Relaxed structures: MgMnCr4Se8

In MgMnCr4Se8, every Mg atom was replaced by Ca, Co, Ni or Cd. Each began in the structure of MgMnCr4Se8, and the atoms and the lattice relaxed within its symmetry.

MgMnCr4Se8 (F-43m), spin-polarized, relaxed in HSE06:
{"group": "F-43m", "cell": {"a": 10.697}, "sites": [["Cr", "16e", 0.1252, 0.1252, 0.6252], ["Mg", "4a", 0, 0, 0], ["Mn", "4c", 0.25, 0.25, 0.25], ["Se", "16e", 0.1131, 0.1131, 0.3869], ["Se", "16e", 0.1375, 0.1375, 0.8625]]}

CaMnCr4Se8 (F-43m), spin-polarized, relaxed in PBEsol:
{"group": "F-43m", "cell": {"a": 10.725}, "sites": [["Ca", "4a", 0, 0, 0], ["Cr", "16e", 0.1254, 0.1254, 0.6254], ["Mn", "4c", 0.25, 0.25, 0.25], ["Se", "16e", 0.1141, 0.1141, 0.3859], ["Se", "16e", 0.1438, 0.1438, 0.8562]]}

CoMnCr4Se8 (F-43m), spin-polarized, not the ground state, relaxed in PBEsol:
{"group": "F-43m", "cell": {"a": 10.309}, "sites": [["Co", "4a", 0, 0, 0], ["Cr", "16e", 0.1273, 0.1273, 0.6273], ["Mn", "4c", 0.25, 0.25, 0.25], ["Se", "16e", 0.1151, 0.1151, 0.3849], ["Se", "16e", 0.1299, 0.1299, 0.8701]]}

CoMnCr4Se8 (F-43m), spin-polarized, not the ground state, relaxed in HSE06:
{"group": "F-43m", "cell": {"a": 10.615}, "sites": [["Co", "4a", 0, 0, 0], ["Cr", "16e", 0.1251, 0.1251, 0.6251], ["Mn", "4c", 0.25, 0.25, 0.25], ["Se", "16e", 0.1133, 0.1133, 0.3867], ["Se", "16e", 0.1344, 0.1344, 0.8656]]}

NiMnCr4Se8 (F-43m), spin-polarized, relaxed in PBEsol (doubtful):
{"group": "F-43m", "cell": {"a": 10.266}, "sites": [["Cr", "16e", 0.1291, 0.1291, 0.6291], ["Mn", "4c", 0.25, 0.25, 0.25], ["Ni", "4a", 0, 0, 0], ["Se", "16e", 0.1152, 0.1152, 0.3848], ["Se", "16e", 0.1292, 0.1292, 0.8708]]}

CdMnCr4Se8 (F-43m), spin-polarized, relaxed in r2SCAN:
{"group": "F-43m", "cell": {"a": 10.736}, "sites": [["Cd", "4a", 0, 0, 0], ["Cr", "16e", 0.1248, 0.1248, 0.6248], ["Mn", "4c", 0.25, 0.25, 0.25], ["Se", "16e", 0.1141, 0.1141, 0.3859], ["Se", "16e", 0.1395, 0.1395, 0.8605]]}

CdMnCr4Se8 (F-43m), spin-polarized, relaxed in PBEsol:
{"group": "F-43m", "cell": {"a": 10.586}, "sites": [["Cd", "4a", 0, 0, 0], ["Cr", "16e", 0.1247, 0.1247, 0.6247], ["Mn", "4c", 0.25, 0.25, 0.25], ["Se", "16e", 0.1144, 0.1144, 0.3856], ["Se", "16e", 0.1402, 0.1402, 0.8598]]}

CdMnCr4Se8 (F-43m), spin-polarized, relaxed in HSE06:
{"group": "F-43m", "cell": {"a": 10.749}, "sites": [["Cd", "4a", 0, 0, 0], ["Cr", "16e", 0.1247, 0.1247, 0.6247], ["Mn", "4c", 0.25, 0.25, 0.25], ["Se", "16e", 0.1131, 0.1131, 0.3869], ["Se", "16e", 0.1398, 0.1398, 0.8602]]}

CdMnCr4Se8 (F-43m), held on the lattice of MgMnCr4Se8, spin-polarized, relaxed in r2SCAN:
{"group": "F-43m", "cell": {"a": 10.688}, "sites": [["Cd", "4a", 0, 0, 0], ["Cr", "16e", 0.1247, 0.1247, 0.6247], ["Mn", "4c", 0.25, 0.25, 0.25], ["Se", "16e", 0.1143, 0.1143, 0.3857], ["Se", "16e", 0.1394, 0.1394, 0.8606]]}

CdMnCr4Se8 (F-43m), held on the lattice of MgMnCr4Se8, spin-polarized, relaxed in PBEsol:
{"group": "F-43m", "cell": {"a": 10.548}, "sites": [["Cd", "4a", 0, 0, 0], ["Cr", "16e", 0.1246, 0.1246, 0.6246], ["Mn", "4c", 0.25, 0.25, 0.25], ["Se", "16e", 0.1146, 0.1146, 0.3854], ["Se", "16e", 0.1401, 0.1401, 0.8599]]}

CdMnCr4Se8 (F-43m), held on the lattice of MgMnCr4Se8, spin-polarized, relaxed in HSE06:
{"group": "F-43m", "cell": {"a": 10.697}, "sites": [["Cd", "4a", 0, 0, 0], ["Cr", "16e", 0.1247, 0.1247, 0.6247], ["Mn", "4c", 0.25, 0.25, 0.25], ["Se", "16e", 0.1133, 0.1133, 0.3867], ["Se", "16e", 0.1397, 0.1397, 0.8603]]}
